Relaxed structures: Pbca ZnAs(100) on C2/c BiVO4(010)

1 cell of ZnAs(100) on 2 of BiVO4(010), with [010] along [100]; the film is strained by +0.2% and −4.0% in the plane and +1.6% along its normal. The learned potential PET-MAD placed the film on the substrate, for up to three pairs of terminations. DFT then relaxed up to 6 Å on each side of the interface, with the rest of the substrate held and the rest of the film rigid, and the same atoms of each slab alone.

The interface (32 As, 16 Bi, 64 O, 16 V and 32 Zn atoms), relaxed in r2SCAN+rVV10:
160
Lattice="-5.1087 5.1177 0 -5.112 -5.1177 0 0 0 60.48" pbc="T T F"
O -4.989 -1.79 7.442
O -7.814 1.825 7.413
O -2.704 1.825 7.413
O -4.987 3.327 7.442
V -3.837 -2.558 8.369
Bi -6.379 -0.02 8.4
Bi -1.269 -0.02 8.4
V -3.836 2.559 8.369
O -4.661 -3.889 9.254
O -8.112 -1.245 9.266
O -3.001 -1.245 9.266
O -4.659 1.229 9.254
O -5.63 -1.258 10.212
O -7.146 1.259 10.211
O -2.035 1.259 10.211
O -5.629 3.86 10.212
V -6.392 -2.56 11.111
Bi -8.941 0.001 11.115
Bi -3.83 0.001 11.115
V -6.391 2.558 11.111
O -5.154 -3.247 12.051
O -7.625 -1.872 12.056
O -2.515 -1.872 12.056
O -5.153 1.871 12.051
O -5.111 -0.724 13.143
O -7.665 0.723 13.143
O -2.555 0.723 13.143
O -5.109 4.394 13.143
Bi -3.834 -2.559 14.064
V -6.388 0 14.059
V -1.278 0 14.059
Bi -3.832 2.559 14.064
O -5.676 -3.847 14.981
O -7.101 -1.271 14.981
O -1.991 -1.271 14.981
O -5.675 1.271 14.981
O -4.546 -1.271 16.048
O -8.23 1.271 16.048
O -3.12 1.271 16.048
O -4.544 3.847 16.048
Bi -6.389 -2.559 16.965
V -8.943 0 16.97
V -3.833 0 16.97
Bi -6.387 2.559 16.965
O -5.112 -4.394 17.886
O -7.666 -0.724 17.886
O -2.556 -0.723 17.886
O -5.11 0.723 17.886
O -5.111 -1.835 18.925
O -7.665 1.835 18.925
O -2.555 1.835 18.925
O -5.109 3.282 18.925
V -3.834 -2.559 19.841
Bi -6.388 0 19.846
Bi -1.278 0 19.846
V -3.832 2.559 19.841
O -4.547 -3.829 20.763
O -8.231 -1.288 20.763
O -3.12 -1.288 20.763
O -4.545 1.288 20.763
O -5.676 -1.288 21.83
O -7.1 1.288 21.83
O -1.99 1.288 21.83
O -5.674 3.829 21.83
Bi -8.943 0 22.747
Bi -3.833 0 22.747
V -6.389 -2.559 22.752
V -6.387 2.559 22.752
O -5.112 -3.282 23.668
O -7.666 -1.835 23.668
O -2.555 -1.835 23.668
O -5.11 1.835 23.668
O -5.054 4.377 24.626
O -5.068 -0.791 24.685
O -7.705 0.738 24.685
O -2.622 0.788 24.699
V -6.405 -0.036 25.548
V -1.237 0.034 25.496
Bi -3.817 2.547 25.566
Bi -3.8 -2.498 25.657
O -1.897 -1.226 26.423
O -5.733 1.196 26.449
O -5.67 -3.88 26.46
O -7.141 -1.273 26.505
O -4.425 -1.037 27.675
O -3.369 1.643 27.984
O -4.422 4.221 28.078
O -8.325 1.677 28.167
Bi -6.47 -2.519 28.541
Bi -6.16 2.805 28.537
V -3.61 0.02 28.696
O -2.017 -0.457 29.027
V -8.565 0.177 28.962
O -6.966 -0.494 29.269
O -4.372 0.008 30.243
O -9.206 0.358 30.527
Zn -6.153 0.158 31.123
As -6.892 -3.209 31.225
As -6 2.554 31.297
Zn -4.61 -3.368 31.905
Zn -3.347 0.276 32.078
Zn -4.39 4.136 32.195
As -2.791 -2.027 32.672
As -7.16 -1.325 32.703
As -5.372 -4.661 34.031
As -4.608 1.206 33.989
Zn -6.949 1.553 34.529
Zn -5.755 -2.277 34.616
Zn -1.971 -0.984 35.006
Zn -3.28 2.912 35.074
As -4.297 -0.573 35.596
As -8.663 0.174 35.593
As -6.86 -3.135 36.864
As -6.111 2.728 36.868
Zn -4.505 -3.494 37.43
Zn -5.735 0.375 37.432
Zn -3.147 0.265 37.893
Zn -4.402 4.141 37.889
As -2.79 -2.089 38.458
As -7.157 -1.333 38.451
As -5.34 -4.644 39.742
As -4.597 1.222 39.742
Zn -5.709 -2.291 40.302
Zn -6.953 1.585 40.311
Zn -1.94 -0.933 40.768
Zn -3.184 2.939 40.761
As -4.297 -0.58 41.328
As -8.663 0.173 41.335
As -6.86 -3.135 42.618
As -6.111 2.728 42.622
Zn -4.505 -3.494 43.184
Zn -5.735 0.375 43.186
Zn -3.147 0.265 43.646
Zn -4.402 4.141 43.643
As -2.79 -2.089 44.212
As -7.157 -1.333 44.204
As -5.34 -4.644 45.496
As -4.597 1.222 45.496
Zn -5.709 -2.291 46.056
Zn -6.953 1.585 46.065
Zn -1.94 -0.933 46.522
Zn -3.184 2.939 46.515
As -4.297 -0.58 47.082
As -8.663 0.173 47.089
As -6.851 -3.158 48.32
As -6.084 2.725 48.326
Zn -4.524 -3.506 48.977
Zn -5.739 0.392 48.969
Zn -3.182 0.27 49.333
Zn -4.399 4.168 49.338
As -2.75 -2.122 49.938
As -7.121 -1.378 49.933
As -5.252 -4.661 51.352
As -4.584 1.115 51.354
Zn -5.444 -2.218 51.634
Zn -7.026 1.314 51.64
Zn -2.223 -0.609 51.938
Zn -3.518 3.207 51.936
As -4.313 -0.634 53.061
As -8.614 0.185 53.062

The strained slab of Pbca ZnAs(100) alone (32 As and 32 Zn atoms), relaxed in r2SCAN+rVV10:
64
Lattice="-5.1087 5.1177 0 -5.112 -5.1177 0 0 0 35.84" pbc="T T F"
As -6.852 -3.185 6.822
As -6.06 2.724 6.822
Zn -4.757 -3.227 7.944
Zn -6.018 0.627 7.942
Zn -2.884 0.374 8.267
Zn -4.503 3.872 8.266
As -2.706 -2.091 8.533
As -7.152 -1.427 8.532
As -5.323 -4.687 9.972
As -4.561 1.19 9.971
Zn -5.749 -2.279 10.519
Zn -6.967 1.618 10.519
Zn -1.971 -0.962 10.935
Zn -3.175 2.957 10.932
As -4.297 -0.605 11.562
As -8.639 0.165 11.565
As -6.859 -3.14 12.807
As -6.11 2.723 12.811
Zn -4.504 -3.499 13.373
Zn -5.734 0.37 13.375
Zn -3.146 0.26 13.836
Zn -4.4 4.136 13.832
As -2.788 -2.094 14.401
As -7.155 -1.338 14.394
As -5.339 -4.649 15.685
As -4.596 1.217 15.685
Zn -5.707 -2.296 16.245
Zn -6.951 1.58 16.254
Zn -1.939 -0.938 16.711
Zn -3.183 2.934 16.704
As -4.296 -0.585 17.271
As -8.662 0.168 17.279
As -6.859 -3.14 18.561
As -6.11 2.723 18.565
Zn -4.504 -3.499 19.127
Zn -5.734 0.37 19.129
Zn -3.146 0.26 19.59
Zn -4.4 4.136 19.586
As -7.155 -1.338 20.148
As -2.788 -2.094 20.155
As -5.339 -4.649 21.439
As -4.596 1.217 21.439
Zn -5.707 -2.296 21.999
Zn -6.951 1.58 22.008
Zn -1.939 -0.938 22.465
Zn -3.183 2.934 22.458
As -4.296 -0.585 23.025
As -8.662 0.168 23.032
As -6.85 -3.163 24.264
As -6.083 2.72 24.269
Zn -4.523 -3.511 24.92
Zn -5.738 0.387 24.912
Zn -3.18 0.265 25.276
Zn -4.398 4.163 25.281
As -2.749 -2.127 25.881
As -7.119 -1.383 25.876
As -5.251 -4.666 27.295
As -4.583 1.11 27.297
Zn -5.443 -2.223 27.577
Zn -7.025 1.309 27.583
Zn -2.222 -0.614 27.881
Zn -3.517 3.202 27.879
As -4.312 -0.639 29.004
As -8.613 0.18 29.005

The interface (32 As, 16 Bi, 64 O, 16 V and 32 Zn atoms), relaxed in r2SCAN+rVV10:
160
Lattice="-5.1087 5.1177 0 -5.112 -5.1177 0 0 0 60.48" pbc="T T F"
O -4.595 -1.139 7.425
O -8.204 1.145 7.42
O -3.094 1.145 7.42
O -4.593 3.979 7.425
Bi -6.381 -2.555 8.396
V -8.945 0.001 8.363
V -3.835 0.001 8.363
Bi -6.38 2.562 8.396
O -7.616 -0.827 9.249
O -2.506 -0.827 9.249
O -5.147 -4.286 9.268
O -5.145 0.831 9.268
O -5.132 -1.796 10.201
O -7.636 1.801 10.208
O -2.525 1.801 10.208
O -5.131 3.321 10.201
V -3.833 -2.56 11.103
Bi -6.386 -0.001 11.106
Bi -1.275 -0.001 11.106
V -3.831 2.557 11.103
O -4.519 -3.791 12.049
O -8.263 -1.323 12.043
O -3.153 -1.323 12.043
O -4.517 1.327 12.049
O -5.676 -1.288 13.151
O -7.1 1.288 13.151
O -1.99 1.288 13.151
O -5.674 3.829 13.151
V -6.389 -2.559 14.073
Bi -8.943 0 14.068
Bi -3.833 0 14.068
V -6.387 2.559 14.073
O -5.112 -3.282 14.989
O -7.666 -1.835 14.989
O -2.555 -1.835 14.989
O -5.11 1.835 14.989
O -5.111 -0.724 16.028
O -7.665 0.723 16.028
O -2.555 0.723 16.028
O -5.109 4.394 16.028
Bi -3.834 -2.559 16.949
V -6.388 0 16.944
V -1.278 0 16.944
Bi -3.832 2.559 16.949
O -5.676 -3.847 17.866
O -7.101 -1.271 17.866
O -1.991 -1.271 17.866
O -5.675 1.271 17.866
O -4.546 -1.271 18.933
O -8.23 1.271 18.933
O -3.12 1.271 18.933
O -4.544 3.847 18.933
Bi -6.389 -2.559 19.85
V -8.943 0 19.855
V -3.833 0 19.855
Bi -6.387 2.559 19.85
O -5.112 -4.394 20.771
O -7.666 -0.724 20.771
O -2.556 -0.723 20.771
O -5.11 0.723 20.771
O -5.111 -1.835 21.81
O -7.665 1.835 21.81
O -2.555 1.835 21.81
O -5.109 3.282 21.81
V -3.834 -2.559 22.726
Bi -6.388 0 22.731
Bi -1.278 0 22.731
V -3.832 2.559 22.726
O -4.547 -3.829 23.648
O -8.231 -1.288 23.648
O -3.12 -1.288 23.648
O -4.545 1.288 23.648
O -5.652 3.89 24.62
O -5.601 -1.238 24.682
O -7.171 1.214 24.699
O -2.008 1.244 24.684
V -6.352 -2.572 25.544
V -6.421 2.601 25.491
Bi -8.928 0.019 25.562
Bi -3.894 0.036 25.656
O -7.587 -1.896 26.442
O -5.157 1.94 26.417
O -5.111 -3.311 26.5
O -2.518 -1.832 26.453
O -5.344 -0.591 27.661
O -8.023 0.472 27.963
O -2.948 0.622 28.147
O -5.485 4.526 28.065
Bi -3.87 -2.636 28.526
Bi -4.071 2.785 28.526
V -6.404 0.225 28.682
V -1.449 0.38 28.947
O -5.925 1.815 29.018
O -5.893 -3.139 29.258
O -6.398 -0.541 30.226
O -1.635 -0.261 30.511
Zn -6.543 -2.322 31.111
As -3.178 -3.061 31.213
As -3.826 2.945 31.286
Zn -3.019 -0.778 31.894
Zn -6.66 0.486 32.068
Zn -5.399 4.561 32.185
As -5.061 -3.331 32.692
As -4.358 1.044 32.661
As -1.728 -1.538 34.02
As -7.589 -0.777 33.978
Zn -2.821 1.998 34.518
Zn -4.11 -1.924 34.605
Zn -5.402 1.861 34.993
Zn -9.287 0.556 35.067
As -5.811 -0.466 35.587
As -1.444 0.282 35.58
As -3.255 -3.026 36.857
As -4 2.837 36.853
Zn -6.757 -1.922 37.419
Zn -2.877 -0.673 37.421
Zn -6.655 0.679 37.878
Zn -5.398 4.555 37.882
As -5.042 -3.326 38.447
As -4.298 1.035 38.44
As -1.74 -1.52 39.731
As -7.591 -0.771 39.731
Zn -4.096 -1.883 40.3
Zn -2.849 1.993 40.291
Zn -9.302 0.635 40.757
Zn -5.437 1.881 40.75
As -5.805 -0.471 41.325
As -1.439 0.282 41.317
As -3.255 -3.026 42.611
As -4 2.837 42.607
Zn -6.757 -1.922 43.173
Zn -2.877 -0.673 43.175
Zn -6.655 0.679 43.632
Zn -5.398 4.555 43.636
As -5.042 -3.326 44.201
As -4.298 1.035 44.194
As -1.74 -1.52 45.485
As -7.591 -0.771 45.485
Zn -2.849 1.993 46.045
Zn -4.096 -1.883 46.054
Zn -9.302 0.635 46.511
Zn -5.437 1.881 46.504
As -5.805 -0.471 47.078
As -1.439 0.282 47.071
As -3.228 -3.023 48.315
As -3.991 2.86 48.309
Zn -6.776 -1.91 48.966
Zn -2.881 -0.69 48.958
Zn -6.652 0.651 49.327
Zn -5.432 4.55 49.322
As -5.002 -3.294 49.927
As -4.262 1.08 49.922
As -1.726 -1.413 51.343
As -7.503 -0.755 51.341
Zn -4.169 -1.612 51.629
Zn -2.585 1.92 51.623
Zn -9.586 0.311 51.927
Zn -5.771 1.613 51.925
As -5.756 -0.483 53.051
As -1.455 0.336 53.05
